Relaxed structures: In0.375Al0.625As/In0.1875Ga0.8125Sb on In0.75Al0.25As(110)

Each layer is strained to the substrate's lattice, and an alloy is one quasirandom cell.

Bulk In0.375Al0.625As, strained in its (110) plane (In0.375Al0.625As), relaxed in r2SCAN+rVV10:
{"group": "Pm", "cell": {"a": 8.458, "b": 8.093, "c": 11.962, "beta": 90.0}, "sites": [["Al", "1a", 0.5034, 0, 0.5034], ["Al", "1a", 0.504, 0, 0.9946], ["Al", "1a", 0.9961, 0, 0.9957], ["Al", "1b", 0.504, 0.5, 0.994], ["Al", "2c", 0.2539, 0.2461, 0.7536], ["Al", "2c", 0.7461, 0.2461, 0.2443], ["Al", "2c", 0.7468, 0.246, 0.7526], ["As", "1a", 0.2501, 0, 0.8804], ["As", "1a", 0.2627, 0, 0.3861], ["As", "1a", 0.7361, 0, 0.3711], ["As", "1a", 0.7501, 0, 0.8765], ["As", "1b", 0.2493, 0.5, 0.3765], ["As", "1b", 0.2633, 0.5, 0.8714], ["As", "1b", 0.7367, 0.5, 0.8672], ["As", "1b", 0.7495, 0.5, 0.3616], ["As", "2c", 0.5018, 0.237, 0.634], ["As", "2c", 0.5121, 0.2499, 0.115], ["As", "2c", 0.9883, 0.2371, 0.1242], ["As", "2c", 0.999, 0.2499, 0.6434], ["In", "1a", 0.9955, 0, 0.5025], ["In", "1b", 0.5043, 0.5, 0.5021], ["In", "1b", 0.9948, 0.5, 0.5026], ["In", "1b", 0.9964, 0.5, 0.9935], ["In", "2c", 0.254, 0.2454, 0.2434]]}

A superlattice of the two layers (20 Al, 32 As, 26 Ga, 18 In and 32 Sb atoms), relaxed in r2SCAN:
128
Lattice="8.4584 0 0 0 11.962 0 0 0 34.0994" pbc="T T T"
As 2.114 4.394 0.892
In 8.432 5.904 1.018
As 2.215 10.388 1.041
As 6.243 10.36 0.998
Al 4.247 11.825 1.05
In 8.442 11.838 1.049
As 6.34 4.297 1.071
In 4.251 5.904 1.065
In 2.147 2.835 2.996
As 8.454 7.637 3.003
Al 6.318 8.938 3.03
As 4.332 1.313 3.056
Al 6.31 2.847 3.079
As 4.238 7.533 3.143
Al 2.144 8.947 3.063
As 8.357 1.435 3.165
As 2.22 4.555 4.99
In 8.418 5.954 5.035
As 6.344 10.415 5.034
As 6.222 4.386 5.051
Al 4.253 5.966 5.051
As 2.112 10.47 5.05
Al 4.261 11.828 5.064
Al 8.422 11.845 5.063
As 8.357 1.428 6.972
In 2.145 2.858 7.003
Al 6.309 2.862 7.035
As 4.239 7.523 6.97
Al 6.315 8.938 7.029
Al 2.144 8.953 7.036
As 4.329 1.318 7.075
As 8.449 7.633 7.067
As 6.338 4.268 9.083
As 2.107 4.438 9.084
In 4.261 5.945 9.094
In 8.414 5.951 9.096
As 6.23 10.315 9.083
As 2.224 10.366 9.084
Al 4.26 11.831 9.097
In 8.427 11.827 9.096
As 4.328 1.316 11.124
Al 6.309 2.86 11.129
As 8.448 7.63 11.13
Al 6.316 8.937 11.135
Al 2.143 8.951 11.129
As 8.356 1.428 11.223
In 2.145 2.856 11.162
As 4.24 7.525 11.219
As 6.219 4.388 13.103
Al 4.254 5.956 13.132
As 6.345 10.425 13.12
As 2.114 10.477 13.105
Al 4.261 11.823 13.139
Al 8.425 11.839 13.132
As 2.22 4.56 13.167
In 8.416 5.939 13.16
As 8.362 1.448 15.013
Al 6.307 2.827 15.041
As 4.239 7.542 15.025
As 4.33 1.323 15.14
In 2.154 2.836 15.145
Al 2.146 8.933 15.054
Al 6.319 8.926 15.087
As 8.457 7.653 15.164
In 4.256 6.116 17.235
Ga 4.255 0.057 17.279
In 8.444 0.093 17.256
Sb 6.345 4.315 17.252
In 8.431 6.119 17.286
Sb 2.202 10.402 17.294
Sb 6.267 10.367 17.339
Sb 2.114 4.408 17.437
Sb 4.236 1.508 19.533
Sb 0.002 1.581 19.619
Ga 6.328 3.075 19.585
Sb 4.237 7.557 19.626
Ga 2.129 9.088 19.596
Ga 6.334 9.087 19.642
Ga 2.14 3.063 19.673
Sb 8.455 7.579 19.655
Ga 0.002 0.095 21.767
Ga 4.23 0.105 21.771
Sb 2.133 4.544 21.846
Sb 6.329 4.539 21.794
Ga 0.001 6.061 21.8
Ga 4.232 6.072 21.774
Sb 2.12 10.551 21.791
Sb 6.342 10.561 21.815
Sb 0.002 1.581 23.915
Sb 0 7.591 23.938
Sb 4.233 7.565 23.917
Sb 4.23 1.495 24.016
Ga 2.14 3.049 24.015
Ga 6.321 3.052 23.99
Ga 2.131 9.09 23.991
Ga 6.331 9.091 23.999
In 0 0.109 26.268
Ga 4.232 0.069 26.268
Sb 6.347 4.349 26.288
Sb 2.114 4.361 26.287
In 4.234 6.086 26.267
In 8.455 6.09 26.268
Sb 2.193 10.418 26.288
Sb 6.268 10.419 26.288
Sb 4.228 1.496 28.519
Sb 0.002 1.58 28.621
Ga 2.139 3.053 28.561
Ga 6.321 3.052 28.589
Sb 4.233 7.564 28.616
Sb 8.457 7.592 28.596
Ga 2.13 9.091 28.588
Ga 6.33 9.094 28.581
Sb 2.127 4.54 30.742
Ga 8.457 6.073 30.734
Ga 0.003 0.099 30.763
Ga 4.227 0.11 30.755
Sb 6.331 4.534 30.798
Ga 4.23 6.073 30.753
Sb 2.12 10.542 30.802
Sb 6.34 10.556 30.779
Sb 0.003 1.566 32.922
Ga 2.137 3.073 32.945
Sb 4.236 7.544 32.908
Sb 8.453 7.575 32.888
Sb 4.228 1.489 32.998
Ga 6.325 3.068 33.029
Ga 2.133 9.09 33.029
Ga 6.327 9.093 32.982
